Relaxed structures from a DFT study of the reaction SiHCl3(g) → SiCl3* + H* (dissociative adsorption; SiCl3 goes to the C atom and H to the Si atom) at an atom of a step's edge and a top atom bonded to it (bare Si and bare C) on otherwise H-covered 4H-SiC(000-1) with bilayer steps

They can include metastable forms and reference structures, such as a clean host or a free molecule. Learned potentials proposed many of the starting structures, and made any amorphous part.

A slab (C80Cl3H71Si81), relaxed in r2SCAN+rVV10 with the first 96 atoms held:
235
Lattice="12.2996 0 0 0 21.3035 0 0 0 25" pbc="T T F"
H 0 0 6
H 3.075 0 6
H 6.15 0 6
H 9.225 0 6
H 1.537 2.663 6
H 4.612 2.663 6
H 7.687 2.663 6
H 10.762 2.663 6
H 0 5.326 6
H 3.075 5.326 6
H 6.15 5.326 6
H 9.225 5.326 6
H 1.537 7.989 6
H 4.612 7.989 6
H 7.687 7.989 6
H 10.762 7.989 6
H 0 10.652 6
H 3.075 10.652 6
H 6.15 10.652 6
H 9.225 10.652 6
H 1.537 13.315 6
H 4.612 13.315 6
H 7.687 13.315 6
H 10.762 13.315 6
H 0 15.978 6
H 3.075 15.978 6
H 6.15 15.978 6
H 9.225 15.978 6
H 1.537 18.641 6
H 4.612 18.641 6
H 7.687 18.641 6
H 10.762 18.641 6
Si 0 0 7.49
Si 3.075 0 7.49
Si 6.15 0 7.49
Si 9.225 0 7.49
Si 1.537 2.663 7.49
Si 4.612 2.663 7.49
Si 7.687 2.663 7.49
Si 10.762 2.663 7.49
Si 0 5.326 7.49
Si 3.075 5.326 7.49
Si 6.15 5.326 7.49
Si 9.225 5.326 7.49
Si 1.537 7.989 7.49
Si 4.612 7.989 7.49
Si 7.687 7.989 7.49
Si 10.762 7.989 7.49
Si 0 10.652 7.49
Si 3.075 10.652 7.49
Si 6.15 10.652 7.49
Si 9.225 10.652 7.49
Si 1.537 13.315 7.49
Si 4.612 13.315 7.49
Si 7.687 13.315 7.49
Si 10.762 13.315 7.49
Si 0 15.978 7.49
Si 3.075 15.978 7.49
Si 6.15 15.978 7.49
Si 9.225 15.978 7.49
Si 1.537 18.641 7.49
Si 4.612 18.641 7.49
Si 7.687 18.641 7.49
Si 10.762 18.641 7.49
C 0 1.775 8.117
C 3.075 1.775 8.117
C 6.15 1.775 8.117
C 9.225 1.775 8.117
C 1.537 4.438 8.117
C 4.612 4.438 8.117
C 7.687 4.438 8.117
C 10.762 4.438 8.117
C 0 7.101 8.117
C 3.075 7.101 8.117
C 6.15 7.101 8.117
C 9.225 7.101 8.117
C 1.537 9.764 8.117
C 4.612 9.764 8.117
C 7.687 9.764 8.117
C 10.762 9.764 8.117
C 0 12.427 8.117
C 3.075 12.427 8.117
C 6.15 12.427 8.117
C 9.225 12.427 8.117
C 1.537 15.09 8.117
C 4.612 15.09 8.117
C 7.687 15.09 8.117
C 10.762 15.09 8.117
C 0 17.753 8.117
C 3.075 17.753 8.117
C 6.15 17.753 8.117
C 9.225 17.753 8.117
C 1.537 20.416 8.117
C 4.612 20.416 8.117
C 7.687 20.416 8.117
C 10.762 20.416 8.117
Si 0 1.778 10.002
Si 3.075 1.779 10.002
Si 6.15 1.778 10.002
Si 9.225 1.777 10.002
Si 1.537 4.441 9.999
Si 4.611 4.44 9.999
Si 7.689 4.437 9.999
Si 10.763 4.44 9.998
Si 0.002 7.103 10.001
Si 3.069 7.111 9.998
Si 6.151 7.096 9.998
Si 9.229 7.101 9.996
Si 1.537 9.759 10
Si 4.586 9.772 10.004
Si 7.707 9.764 9.991
Si 10.769 9.761 9.999
Si 0.004 12.421 9.999
Si 3.078 12.422 10.003
Si 6.139 12.423 10.001
Si 9.229 12.424 9.997
Si 1.539 15.088 10.009
Si 4.612 15.088 10.009
Si 7.686 15.088 10.008
Si 10.764 15.088 10.008
Si 0.001 17.746 10.015
Si 3.075 17.746 10.015
Si 6.15 17.746 10.014
Si 9.225 17.746 10.014
Si 1.538 20.422 9.986
Si 4.612 20.422 9.986
Si 7.687 20.422 9.986
Si 10.762 20.421 9.986
C 1.538 0.889 10.591
C 4.612 0.889 10.591
C 7.687 0.889 10.591
C 10.762 0.888 10.591
C 0 3.554 10.591
C 3.075 3.555 10.592
C 6.149 3.555 10.593
C 9.226 3.554 10.591
C 1.538 6.214 10.583
C 4.611 6.22 10.581
C 7.69 6.216 10.58
C 10.762 6.214 10.583
C -0.001 8.872 10.632
C 3.063 8.871 10.624
C 6.159 8.87 10.624
C 9.229 8.872 10.63
C 1.537 11.532 10.63
C 4.609 11.543 10.643
C 7.688 11.533 10.629
C 10.763 11.532 10.63
C 0 14.193 10.629
C 3.074 14.195 10.63
C 6.15 14.195 10.628
C 9.225 14.194 10.629
C 0 19.536 10.567
C 3.075 19.536 10.567
C 6.15 19.536 10.567
C 9.225 19.536 10.567
C 1.538 16.866 10.664
C 4.613 16.866 10.664
C 7.688 16.866 10.664
C 10.762 16.866 10.664
H 1.538 0.883 11.692
H 4.613 0.885 11.692
H 7.687 0.884 11.692
H 10.762 0.883 11.692
H 0 3.558 11.693
H 3.075 3.558 11.693
H 6.15 3.551 11.694
H 9.225 3.556 11.692
H 1.541 6.203 11.683
H 4.584 6.207 11.68
H 7.714 6.2 11.679
H 10.762 6.199 11.683
H 0 19.583 11.661
H 3.075 19.583 11.661
H 6.15 19.583 11.661
H 9.225 19.583 11.661
Si 6.088 9.183 12.43
Si 0.011 8.864 12.514
Si 3.11 8.887 12.528
Si 9.231 8.863 12.506
Si 1.541 11.508 12.523
Si 7.695 11.544 12.514
Si 10.77 11.512 12.52
Si 0.003 14.168 12.518
Si 3.078 14.164 12.518
Si 6.148 14.17 12.516
Si 9.227 14.176 12.516
Si 4.608 11.479 12.575
Si 1.539 16.838 12.566
Si 4.613 16.839 12.565
Si 7.688 16.84 12.565
Si 10.764 16.841 12.565
H 3.079 7.468 13.012
H 9.213 7.464 13.037
H 12.296 7.46 13.033
C 1.543 9.73 13.117
C 7.688 9.726 13.122
C 10.762 9.729 13.121
C 0.002 12.393 13.117
C 3.071 12.392 13.127
C 6.155 12.397 13.122
C 9.235 12.395 13.12
C 1.54 15.044 13.115
C 4.613 15.046 13.115
C 7.688 15.046 13.114
C 10.765 15.047 13.116
C 4.603 9.723 13.154
H 6.183 6.941 13.259
C 0.002 17.596 13.314
C 3.076 17.597 13.314
C 6.15 17.597 13.314
C 9.226 17.597 13.314
H 0.004 18.687 13.303
H 3.075 18.687 13.302
H 6.15 18.687 13.302
H 9.226 18.688 13.302
H 1.557 9.736 14.216
H 10.763 9.732 14.22
H 7.63 9.757 14.217
H 0.003 12.4 14.217
H 3.058 12.393 14.227
H 6.17 12.404 14.222
H 9.229 12.403 14.22
H 1.539 15.032 14.216
H 4.614 15.033 14.216
H 7.687 15.035 14.215
H 10.764 15.036 14.217
Cl 7.805 4.788 14.259
Cl 4.502 4.872 14.338
Si 6.184 6.004 14.403
H 0.001 17.296 14.371
H 3.076 17.296 14.371
H 6.15 17.296 14.37
H 9.225 17.297 14.37
Cl 6.263 7.076 16.114

A slab (C80Cl3H71Si81), relaxed in r2SCAN+rVV10 with the first 96 atoms held:
235
Lattice="12.2996 0 0 0 21.3035 0 0 0 25" pbc="T T F"
H 0 0 6
H 3.075 0 6
H 6.15 0 6
H 9.225 0 6
H 1.537 2.663 6
H 4.612 2.663 6
H 7.687 2.663 6
H 10.762 2.663 6
H 0 5.326 6
H 3.075 5.326 6
H 6.15 5.326 6
H 9.225 5.326 6
H 1.537 7.989 6
H 4.612 7.989 6
H 7.687 7.989 6
H 10.762 7.989 6
H 0 10.652 6
H 3.075 10.652 6
H 6.15 10.652 6
H 9.225 10.652 6
H 1.537 13.315 6
H 4.612 13.315 6
H 7.687 13.315 6
H 10.762 13.315 6
H 0 15.978 6
H 3.075 15.978 6
H 6.15 15.978 6
H 9.225 15.978 6
H 1.537 18.641 6
H 4.612 18.641 6
H 7.687 18.641 6
H 10.762 18.641 6
Si 0 0 7.49
Si 3.075 0 7.49
Si 6.15 0 7.49
Si 9.225 0 7.49
Si 1.537 2.663 7.49
Si 4.612 2.663 7.49
Si 7.687 2.663 7.49
Si 10.762 2.663 7.49
Si 0 5.326 7.49
Si 3.075 5.326 7.49
Si 6.15 5.326 7.49
Si 9.225 5.326 7.49
Si 1.537 7.989 7.49
Si 4.612 7.989 7.49
Si 7.687 7.989 7.49
Si 10.762 7.989 7.49
Si 0 10.652 7.49
Si 3.075 10.652 7.49
Si 6.15 10.652 7.49
Si 9.225 10.652 7.49
Si 1.537 13.315 7.49
Si 4.612 13.315 7.49
Si 7.687 13.315 7.49
Si 10.762 13.315 7.49
Si 0 15.978 7.49
Si 3.075 15.978 7.49
Si 6.15 15.978 7.49
Si 9.225 15.978 7.49
Si 1.537 18.641 7.49
Si 4.612 18.641 7.49
Si 7.687 18.641 7.49
Si 10.762 18.641 7.49
C 0 1.775 8.117
C 3.075 1.775 8.117
C 6.15 1.775 8.117
C 9.225 1.775 8.117
C 1.537 4.438 8.117
C 4.612 4.438 8.117
C 7.687 4.438 8.117
C 10.762 4.438 8.117
C 0 7.101 8.117
C 3.075 7.101 8.117
C 6.15 7.101 8.117
C 9.225 7.101 8.117
C 1.537 9.764 8.117
C 4.612 9.764 8.117
C 7.687 9.764 8.117
C 10.762 9.764 8.117
C 0 12.427 8.117
C 3.075 12.427 8.117
C 6.15 12.427 8.117
C 9.225 12.427 8.117
C 1.537 15.09 8.117
C 4.612 15.09 8.117
C 7.687 15.09 8.117
C 10.762 15.09 8.117
C 0 17.753 8.117
C 3.075 17.753 8.117
C 6.15 17.753 8.117
C 9.225 17.753 8.117
C 1.537 20.416 8.117
C 4.612 20.416 8.117
C 7.687 20.416 8.117
C 10.762 20.416 8.117
Si 0 1.778 10.002
Si 3.075 1.779 10.002
Si 6.149 1.778 10.002
Si 9.225 1.778 10.002
Si 1.537 4.441 9.999
Si 4.611 4.441 9.999
Si 7.688 4.437 9.998
Si 10.763 4.44 9.998
Si 0.001 7.104 10
Si 3.07 7.109 9.999
Si 6.15 7.094 9.999
Si 9.228 7.101 9.998
Si 1.537 9.76 9.999
Si 4.588 9.772 10.003
Si 7.706 9.763 9.991
Si 10.769 9.761 9.999
Si 0.003 12.422 9.999
Si 3.078 12.422 10.003
Si 6.139 12.423 10
Si 9.228 12.425 9.997
Si 1.539 15.088 10.009
Si 4.612 15.088 10.009
Si 7.686 15.088 10.008
Si 10.764 15.089 10.008
Si 0.001 17.746 10.014
Si 3.075 17.746 10.014
Si 6.15 17.746 10.014
Si 9.225 17.746 10.014
Si 1.538 20.422 9.986
Si 4.612 20.421 9.986
Si 7.687 20.421 9.986
Si 10.762 20.421 9.986
C 1.537 0.889 10.59
C 4.612 0.889 10.59
C 7.687 0.889 10.59
C 10.762 0.888 10.59
C 0 3.554 10.591
C 3.075 3.555 10.592
C 6.149 3.555 10.592
C 9.225 3.554 10.592
C 1.537 6.214 10.583
C 4.611 6.219 10.583
C 7.688 6.216 10.585
C 10.762 6.215 10.582
C -0.001 8.873 10.632
C 3.064 8.872 10.622
C 6.159 8.869 10.629
C 9.23 8.872 10.629
C 1.537 11.533 10.63
C 4.61 11.542 10.643
C 7.688 11.534 10.627
C 10.763 11.532 10.63
C 0 14.194 10.629
C 3.074 14.195 10.63
C 6.15 14.195 10.629
C 9.225 14.194 10.629
C 0 19.536 10.567
C 3.075 19.536 10.567
C 6.15 19.536 10.567
C 9.225 19.536 10.567
C 1.538 16.866 10.664
C 4.612 16.866 10.664
C 7.687 16.866 10.664
C 10.762 16.866 10.664
H 1.537 0.883 11.692
H 4.612 0.883 11.692
H 7.687 0.883 11.692
H 10.762 0.883 11.692
H 0 3.558 11.693
H 3.074 3.558 11.693
H 6.149 3.557 11.693
H 9.225 3.557 11.693
H 1.539 6.203 11.682
H 4.599 6.205 11.682
H 7.7 6.199 11.685
H 10.764 6.199 11.682
H 0 19.583 11.661
H 3.075 19.583 11.661
H 6.15 19.583 11.661
H 9.225 19.583 11.661
Si 6.091 9.169 12.438
Si 0.009 8.865 12.514
Si 3.11 8.892 12.519
Si 9.231 8.862 12.504
Si 1.54 11.511 12.522
Si 7.694 11.543 12.512
Si 10.769 11.513 12.52
Si 0.002 14.17 12.518
Si 3.077 14.165 12.519
Si 6.147 14.168 12.517
Si 9.227 14.176 12.516
Si 4.606 11.478 12.573
Si 1.539 16.838 12.566
Si 4.612 16.839 12.565
Si 7.687 16.84 12.565
Si 10.763 16.841 12.565
H 3.072 7.469 12.999
H 9.219 7.464 13.034
H 12.298 7.462 13.035
C 1.543 9.732 13.117
C 7.69 9.731 13.115
C 10.761 9.731 13.12
C 0.001 12.394 13.117
C 3.07 12.393 13.126
C 6.154 12.395 13.121
C 9.233 12.396 13.119
C 1.539 15.045 13.115
C 4.613 15.046 13.115
C 7.687 15.046 13.114
C 10.764 15.048 13.116
C 4.603 9.722 13.16
C 0.001 17.597 13.314
C 3.076 17.597 13.314
C 6.15 17.597 13.314
C 9.225 17.597 13.314
H 0.003 18.687 13.303
H 3.075 18.688 13.302
H 6.15 18.687 13.302
H 9.225 18.688 13.302
Cl 6.089 6.732 14.068
H 1.555 9.741 14.216
H 10.76 9.732 14.219
H 7.642 9.761 14.209
H 0.002 12.401 14.218
H 3.058 12.396 14.226
H 6.171 12.399 14.222
H 9.226 12.403 14.219
H 1.539 15.033 14.216
H 4.613 15.033 14.216
H 7.687 15.034 14.215
H 10.764 15.036 14.217
H 0.001 17.296 14.371
H 3.076 17.296 14.371
H 6.15 17.296 14.37
H 9.225 17.296 14.37
H 3.721 8.024 15.268
Si 5.059 7.592 15.645
Cl 6.173 9.063 16.49
Cl 4.896 6.086 17.018

A slab (C80Cl3H71Si81), relaxed in r2SCAN+rVV10 with the first 96 atoms held:
235
Lattice="12.2996 0 0 0 21.3035 0 0 0 25" pbc="T T F"
H 0 0 6
H 3.075 0 6
H 6.15 0 6
H 9.225 0 6
H 1.537 2.663 6
H 4.612 2.663 6
H 7.687 2.663 6
H 10.762 2.663 6
H 0 5.326 6
H 3.075 5.326 6
H 6.15 5.326 6
H 9.225 5.326 6
H 1.537 7.989 6
H 4.612 7.989 6
H 7.687 7.989 6
H 10.762 7.989 6
H 0 10.652 6
H 3.075 10.652 6
H 6.15 10.652 6
H 9.225 10.652 6
H 1.537 13.315 6
H 4.612 13.315 6
H 7.687 13.315 6
H 10.762 13.315 6
H 0 15.978 6
H 3.075 15.978 6
H 6.15 15.978 6
H 9.225 15.978 6
H 1.537 18.641 6
H 4.612 18.641 6
H 7.687 18.641 6
H 10.762 18.641 6
Si 0 0 7.49
Si 3.075 0 7.49
Si 6.15 0 7.49
Si 9.225 0 7.49
Si 1.537 2.663 7.49
Si 4.612 2.663 7.49
Si 7.687 2.663 7.49
Si 10.762 2.663 7.49
Si 0 5.326 7.49
Si 3.075 5.326 7.49
Si 6.15 5.326 7.49
Si 9.225 5.326 7.49
Si 1.537 7.989 7.49
Si 4.612 7.989 7.49
Si 7.687 7.989 7.49
Si 10.762 7.989 7.49
Si 0 10.652 7.49
Si 3.075 10.652 7.49
Si 6.15 10.652 7.49
Si 9.225 10.652 7.49
Si 1.537 13.315 7.49
Si 4.612 13.315 7.49
Si 7.687 13.315 7.49
Si 10.762 13.315 7.49
Si 0 15.978 7.49
Si 3.075 15.978 7.49
Si 6.15 15.978 7.49
Si 9.225 15.978 7.49
Si 1.537 18.641 7.49
Si 4.612 18.641 7.49
Si 7.687 18.641 7.49
Si 10.762 18.641 7.49
C 0 1.775 8.117
C 3.075 1.775 8.117
C 6.15 1.775 8.117
C 9.225 1.775 8.117
C 1.537 4.438 8.117
C 4.612 4.438 8.117
C 7.687 4.438 8.117
C 10.762 4.438 8.117
C 0 7.101 8.117
C 3.075 7.101 8.117
C 6.15 7.101 8.117
C 9.225 7.101 8.117
C 1.537 9.764 8.117
C 4.612 9.764 8.117
C 7.687 9.764 8.117
C 10.762 9.764 8.117
C 0 12.427 8.117
C 3.075 12.427 8.117
C 6.15 12.427 8.117
C 9.225 12.427 8.117
C 1.537 15.09 8.117
C 4.612 15.09 8.117
C 7.687 15.09 8.117
C 10.762 15.09 8.117
C 0 17.753 8.117
C 3.075 17.753 8.117
C 6.15 17.753 8.117
C 9.225 17.753 8.117
C 1.537 20.416 8.117
C 4.612 20.416 8.117
C 7.687 20.416 8.117
C 10.762 20.416 8.117
Si 0 1.778 10.002
Si 3.075 1.779 10.002
Si 6.149 1.779 10.003
Si 9.225 1.778 10.002
Si 1.538 4.441 9.999
Si 4.611 4.441 9.999
Si 7.688 4.437 9.998
Si 10.763 4.439 9.999
Si 0.002 7.103 10.001
Si 3.07 7.109 9.999
Si 6.15 7.094 10
Si 9.229 7.101 9.997
Si 1.537 9.76 9.999
Si 4.588 9.772 10.003
Si 7.706 9.763 9.992
Si 10.769 9.761 9.999
Si 0.004 12.421 9.999
Si 3.078 12.423 10.003
Si 6.139 12.423 10.001
Si 9.228 12.424 9.997
Si 1.539 15.088 10.009
Si 4.612 15.088 10.009
Si 7.686 15.088 10.008
Si 10.764 15.088 10.008
Si 0.001 17.746 10.015
Si 3.075 17.746 10.015
Si 6.15 17.746 10.015
Si 9.225 17.746 10.014
Si 1.538 20.422 9.986
Si 4.612 20.422 9.986
Si 7.687 20.422 9.986
Si 10.762 20.422 9.986
C 1.538 0.889 10.591
C 4.612 0.889 10.591
C 7.687 0.889 10.591
C 10.762 0.888 10.591
C 0 3.554 10.592
C 3.075 3.555 10.592
C 6.149 3.556 10.593
C 9.225 3.554 10.592
C 1.538 6.214 10.584
C 4.61 6.22 10.582
C 7.689 6.216 10.582
C 10.763 6.215 10.582
C -0.001 8.872 10.632
C 3.064 8.873 10.62
C 6.158 8.869 10.629
C 9.229 8.871 10.63
C 1.537 11.532 10.63
C 4.609 11.543 10.643
C 7.688 11.533 10.629
C 10.763 11.532 10.63
C 0 14.194 10.629
C 3.075 14.195 10.63
C 6.151 14.195 10.628
C 9.225 14.194 10.629
C 0 19.536 10.568
C 3.075 19.536 10.568
C 6.15 19.536 10.568
C 9.225 19.537 10.567
C 1.537 16.866 10.664
C 4.613 16.866 10.664
C 7.688 16.866 10.664
C 10.762 16.866 10.664
H 1.538 0.883 11.692
H 4.612 0.884 11.692
H 7.687 0.883 11.692
H 10.762 0.883 11.692
H 0.001 3.558 11.693
H 3.077 3.559 11.693
H 6.148 3.559 11.694
H 9.225 3.557 11.693
H 1.542 6.202 11.684
H 4.601 6.203 11.681
H 7.702 6.198 11.681
H 10.764 6.199 11.682
H 0 19.583 11.662
H 3.075 19.583 11.662
H 6.15 19.583 11.662
H 9.225 19.583 11.661
Si 6.087 9.178 12.436
Si 0.01 8.863 12.513
Si 3.112 8.897 12.516
Si 9.231 8.86 12.506
Si 1.541 11.509 12.522
Si 7.694 11.542 12.514
Si 10.769 11.511 12.519
Si 0.003 14.169 12.517
Si 3.078 14.164 12.518
Si 6.148 14.169 12.516
Si 9.227 14.175 12.516
Si 4.607 11.479 12.573
Si 1.539 16.838 12.565
Si 4.613 16.838 12.565
Si 7.688 16.84 12.565
Si 10.763 16.841 12.565
H 3.08 7.472 12.986
H 9.221 7.461 13.035
H 12.298 7.46 13.035
C 1.543 9.73 13.116
C 7.688 9.724 13.122
C 10.762 9.729 13.12
C 0.002 12.393 13.117
C 3.071 12.392 13.126
C 6.155 12.395 13.121
C 9.234 12.395 13.12
C 1.54 15.044 13.115
C 4.613 15.046 13.115
C 7.688 15.046 13.114
C 10.764 15.047 13.116
C 4.601 9.725 13.158
C 0.002 17.596 13.314
C 3.076 17.596 13.314
C 6.15 17.596 13.314
C 9.225 17.597 13.314
H 0.003 18.687 13.303
H 3.076 18.687 13.303
H 6.15 18.687 13.302
H 9.225 18.688 13.303
Cl 6.229 6.432 14.03
H 1.56 9.738 14.215
H 10.763 9.732 14.22
H 7.633 9.753 14.217
H 0.003 12.4 14.217
H 3.059 12.393 14.226
H 6.169 12.404 14.222
H 9.229 12.403 14.22
H 1.539 15.033 14.216
H 4.613 15.033 14.216
H 7.687 15.035 14.215
H 10.764 15.036 14.216
H 0.001 17.295 14.371
H 3.076 17.295 14.371
H 6.151 17.296 14.37
H 9.225 17.296 14.37
Cl 3.312 4.954 14.572
Si 4.58 6.392 15.252
H 3.958 7.715 15.291
Cl 5.218 5.866 17.111
